Relaxed surfaces of PtSn (P63/mmc)

Miller indices refer to the conventional cell with roughly a = 4.1 Å, c = 5.5 Å. A slab's termination, or an adsorbate's site, needn't be the most stable one. Unless it was free, the lattice is the bulk crystal's, which may come from another functional.

A (20-21) slab (28 Pt and 28 Sn atoms), relaxed in r2SCAN:
56
Lattice="8.275 0 0 2.0688 11.5211 0 0 0 26.1992" pbc="T T F"
Sn 2.075 4.228 7.456
Sn 6.204 4.213 7.458
Pt 2.067 11.469 7.555
Pt 8.281 2.578 8.092
Pt 4.135 2.536 8.17
Sn 2.153 0.883 8.688
Sn 6.127 0.894 8.691
Sn 2.07 9.317 8.925
Pt 4.144 5.173 8.959
Pt 8.27 5.183 8.952
Sn 6.208 9.337 8.966
Pt 4.119 7.76 9.752
Pt 8.297 7.77 9.759
Sn 2.065 6.123 10.41
Sn 6.213 6.168 10.404
Pt 4.165 10.385 10.515
Pt 8.249 10.394 10.518
Sn 8.274 3.105 10.708
Sn 4.141 3.134 10.762
Pt 2.065 1.455 11.425
Pt 6.211 1.459 11.442
Sn 2.068 11.267 12.055
Sn 6.208 11.301 12.08
Pt 2.059 4.077 12.243
Pt 6.221 4.098 12.228
Sn 4.135 8.364 12.38
Sn 8.275 8.36 12.378
Pt 2.069 6.689 13.092
Pt 6.206 6.692 13.107
Sn 4.14 5.017 13.82
Sn 8.275 5.021 13.821
Pt 2.054 9.283 13.971
Pt 6.216 9.304 13.956
Sn 2.067 2.08 14.119
Sn 6.207 2.114 14.144
Pt 4.141 0.406 14.774
Pt 8.27 0.401 14.757
Sn 4.134 10.247 15.437
Sn 8.276 10.277 15.492
Pt 4.11 2.996 15.684
Pt 8.301 2.987 15.681
Sn 2.062 7.213 15.795
Sn 6.21 7.259 15.789
Pt 4.156 5.622 16.447
Pt 8.253 5.611 16.44
Sn 2.067 4.044 17.234
Pt 4.131 8.208 17.24
Pt 8.28 8.198 17.247
Sn 6.205 4.064 17.274
Sn 4.054 0.977 17.511
Sn 8.354 0.966 17.508
Pt 4.14 10.845 18.029
Pt 8.269 10.803 18.108
Pt 6.208 1.912 18.645
Sn 2.071 9.169 18.741
Sn 6.2 9.153 18.743
